Relaxed structures: P63/mmc Ti3Al(10-10) on Pna21 BeSiN2(100)

1 cell of Ti3Al(10-10) on 1 of BeSiN2(100), with [0001] along [001]; the film is strained by +1.1% and +0.0% in the plane and −0.1% along its normal. The learned potential PET-MAD placed the film on the substrate, for up to three pairs of terminations. DFT then relaxed up to 6 Å on each side of the interface, with the rest of the substrate held and the rest of the film rigid, and the same atoms of each slab alone.

The interface (6 Al, 14 Be, 28 N, 14 Si and 18 Ti atoms), relaxed in r2SCAN+rVV10:
80
Lattice="4.6722 0 0 0 5.7387 0 0 0 44.8" pbc="T T F"
N 0.629 5.062 7.239
N 0.602 2.176 7.265
Si 2.223 2.17 7.473
Be 2.174 5.041 7.461
Be 0.018 0.682 7.882
N 2.963 3.613 7.902
Si 0.049 3.678 7.94
N 2.925 0.734 8.033
N 0.606 0.715 9.75
Si 2.331 0.709 9.719
N 0.558 3.598 9.669
Be 2.303 3.599 9.779
N 2.906 2.142 10.512
Be 0.014 2.16 10.496
Si 0.022 5.018 10.514
N 2.938 5.03 10.489
N 0.59 2.169 12.188
Si 2.339 2.152 12.16
N 0.564 5.003 12.16
Be 2.338 5.02 12.172
Be 0.002 0.719 12.992
N 2.9 0.735 13.004
Si 0.003 3.587 13.004
N 2.926 3.57 12.976
Si 2.339 0.718 14.645
N 0.564 3.605 14.644
N 0.59 0.701 14.673
Be 2.338 3.588 14.656
N 2.9 2.134 15.489
Be 0.002 2.151 15.477
Si 0.003 5.021 15.489
N 2.926 5.038 15.46
Si 2.339 2.152 17.13
N 0.564 5.003 17.129
Be 2.338 5.02 17.141
N 0.59 2.169 17.158
N 2.926 3.57 17.945
Be 0.002 0.719 17.962
N 2.9 0.735 17.974
Si 0.003 3.587 17.973
Si 2.332 0.717 19.606
N 0.562 3.602 19.619
Be 2.333 3.587 19.613
N 0.584 0.697 19.651
N 2.893 2.143 20.427
N 2.924 5.032 20.41
Be 4.656 2.156 20.456
Si 0.002 5.013 20.48
Be 2.316 5.043 22.028
Si 2.301 2.133 22.053
N 0.534 5.01 22.133
N 0.547 2.176 22.165
N 2.788 0.727 22.937
Be 4.516 0.722 22.876
N 2.836 3.575 22.914
Si 4.601 3.599 23.09
Ti 1.729 5.099 24.404
Ti 1.704 2.089 24.53
Al 4.168 0.705 25.414
Ti 4.064 3.606 25.569
Ti 1.848 0.691 26.916
Al 1.754 3.582 27.023
Ti 4.133 2.184 27.864
Ti 4.135 4.97 27.897
Ti 1.774 2.151 29.545
Ti 1.776 4.968 29.546
Ti 4.111 0.691 30.394
Al 4.111 3.559 30.353
Al 1.775 0.69 32.014
Ti 1.775 3.559 31.974
Ti 4.111 2.103 32.823
Ti 4.112 5.017 32.821
Ti 1.773 2.104 34.518
Ti 1.773 5.016 34.517
Al 4.108 0.691 35.276
Ti 4.11 3.56 35.377
Ti 1.774 0.691 36.885
Al 1.772 3.561 37.016
Ti 4.108 2.053 37.661
Ti 4.107 5.069 37.663

The strained slab of P63/mmc Ti3Al(10-10) alone (6 Al and 18 Ti atoms), relaxed in r2SCAN+rVV10:
24
Lattice="4.6722 0 0 0 5.7387 0 0 0 26.88" pbc="T T F"
Ti 1.682 2.198 6.936
Ti 1.683 4.891 6.935
Al 4.018 0.675 7.569
Ti 4.018 3.544 7.761
Ti 1.682 0.675 9.208
Al 1.683 3.545 9.325
Ti 4.018 2.14 10.105
Ti 4.019 4.949 10.105
Ti 1.683 2.136 11.801
Ti 1.684 4.953 11.802
Ti 4.02 0.675 12.65
Al 4.019 3.544 12.608
Ti 1.683 3.544 14.23
Al 1.683 0.675 14.27
Ti 4.019 2.087 15.079
Ti 4.02 5.002 15.076
Ti 1.682 2.088 16.774
Ti 1.681 5.001 16.773
Al 4.016 0.676 17.531
Ti 4.018 3.544 17.632
Ti 1.683 0.675 19.141
Al 1.681 3.545 19.271
Ti 4.016 2.037 19.916
Ti 4.016 5.053 19.919

The interface (6 Al, 14 Be, 28 N, 14 Si and 18 Ti atoms), relaxed in r2SCAN+rVV10:
80
Lattice="4.6722 0 0 0 5.7387 0 0 0 44.8" pbc="T T F"
N 0.602 2.176 7.101
N 0.629 5.062 7.076
Si 2.223 2.17 7.31
Be 2.174 5.041 7.298
Be 0.018 0.682 7.719
N 2.963 3.613 7.738
Si 0.049 3.678 7.776
N 2.925 0.734 7.87
N 0.558 3.598 9.505
N 0.606 0.715 9.587
Si 2.331 0.709 9.556
Be 2.303 3.599 9.616
N 2.906 2.142 10.349
Be 0.014 2.16 10.332
N 2.938 5.03 10.326
Si 0.022 5.018 10.351
N 0.59 2.169 12.025
Si 2.339 2.152 11.997
N 0.564 5.003 11.996
Be 2.338 5.02 12.009
Be 0.002 0.719 12.829
N 2.9 0.735 12.841
Si 0.003 3.587 12.841
N 2.926 3.57 12.813
N 0.59 0.701 14.51
Si 2.339 0.718 14.482
N 0.564 3.605 14.481
Be 2.338 3.588 14.493
N 2.9 2.134 15.326
Be 0.002 2.151 15.314
Si 0.003 5.021 15.325
N 2.926 5.038 15.297
N 0.59 2.169 16.994
Si 2.339 2.152 16.966
N 0.564 5.003 16.966
Be 2.338 5.02 16.978
Be 0.002 0.719 17.799
N 2.9 0.735 17.811
Si 0.003 3.587 17.81
N 2.926 3.57 17.782
Si 2.341 0.719 19.449
N 0.591 0.701 19.492
N 0.568 3.6 19.452
Be 2.34 3.588 19.455
N 2.897 2.145 20.276
Be 4.665 2.163 20.288
Si 0.006 5.01 20.3
N 2.932 5.034 20.253
Si 2.346 2.148 21.924
N 0.593 5.009 21.943
Be 2.344 5.029 21.927
N 0.603 2.19 22.001
N 2.951 0.733 22.693
Be 4.651 0.717 22.651
N 2.95 3.584 22.686
Si 0.045 3.625 22.903
Ti 2.748 0.641 24.585
Al 2.647 3.55 24.612
Ti 0.363 2.122 25.452
Ti 0.352 4.928 25.464
Ti 2.69 2.147 27.028
Ti 2.684 4.923 27.042
Ti 0.342 0.67 27.894
Al 0.349 3.53 27.883
Al 2.683 0.661 29.533
Ti 2.683 3.53 29.492
Ti 0.347 2.073 30.341
Ti 0.348 4.987 30.339
Ti 2.684 2.069 32.032
Ti 2.683 4.991 32.031
Al 0.347 0.66 32.839
Ti 0.347 3.531 32.88
Ti 2.684 0.663 34.459
Al 2.679 3.532 34.483
Ti 0.346 2.099 35.313
Ti 0.346 4.962 35.311
Ti 2.686 2.126 36.946
Ti 2.685 4.937 36.946
Ti 0.347 0.665 37.784
Al 0.346 3.534 37.754

The strained slab of P63/mmc Ti3Al(10-10) alone (6 Al and 18 Ti atoms), relaxed in r2SCAN+rVV10:
24
Lattice="4.6722 0 0 0 5.7387 0 0 0 26.88" pbc="T T F"
Ti 2.71 0.594 6.811
Al 2.711 3.463 6.858
Ti 0.375 2.029 7.664
Ti 0.375 4.898 7.664
Ti 2.711 2.04 9.337
Ti 2.711 4.886 9.338
Al 0.375 3.463 10.107
Ti 0.376 0.594 10.182
Ti 2.712 3.463 11.747
Al 2.711 0.594 11.787
Ti 0.375 2.006 12.596
Ti 0.376 4.92 12.594
Ti 2.712 2.002 14.287
Ti 2.711 4.923 14.286
Al 0.375 0.593 15.094
Ti 0.376 3.463 15.135
Ti 2.712 0.596 16.714
Al 2.707 3.464 16.738
Ti 0.375 2.032 17.568
Ti 0.374 4.895 17.566
Ti 2.714 2.059 19.2
Ti 2.713 4.87 19.201
Ti 0.375 0.598 20.039
Al 0.374 3.466 20.009
